Relaxed structures: PtSeTe on PtTe2

In the stack, the two sheets are strained by up to about 3% to share a cell.

The stack (Pt14Se7Te21), relaxed in r2SCAN+rVV10:
42
Lattice="10.3109 0 0 5.1555 8.9295 0 0 0 23.3208" pbc="T T F"
Te 4.417 0.852 6.962
Te 11.049 2.127 6.966
Te 7.367 3.399 6.962
Te 3.684 4.68 6.964
Te 10.31 5.952 6.969
Te 6.629 7.228 6.966
Te 13.254 8.504 6.965
Pt 10.309 0 8.404
Pt 6.627 1.275 8.404
Pt 2.947 2.554 8.405
Pt 9.575 3.826 8.408
Pt 5.895 5.1 8.404
Pt 12.519 6.378 8.408
Pt 8.839 7.655 8.407
Te 2.207 0.435 9.834
Te 8.827 1.696 9.843
Te 8.106 5.531 9.845
Te 4.425 6.794 9.834
Te 5.159 2.975 9.851
Te 11.783 4.251 9.852
Te 11.048 8.082 9.85
Te 6.204 1.022 13.62
Te 9.893 2.303 13.629
Te 3.254 3.572 13.622
Te 6.933 4.844 13.626
Te 10.621 6.12 13.621
Te 14.296 7.405 13.639
Te 7.68 8.665 13.638
Pt 0.311 0.172 15.009
Pt 3.995 1.445 15.005
Pt 7.676 2.721 15.005
Pt 11.359 3.999 15.009
Pt 4.726 5.272 15.007
Pt 8.412 6.543 15.009
Pt 12.09 7.827 15.008
Se 8.41 0.595 16.288
Se 1.785 1.873 16.289
Se 5.466 3.147 16.287
Se 9.149 4.419 16.291
Se 12.83 5.701 16.291
Se 6.202 6.972 16.288
Se 9.881 8.248 16.289
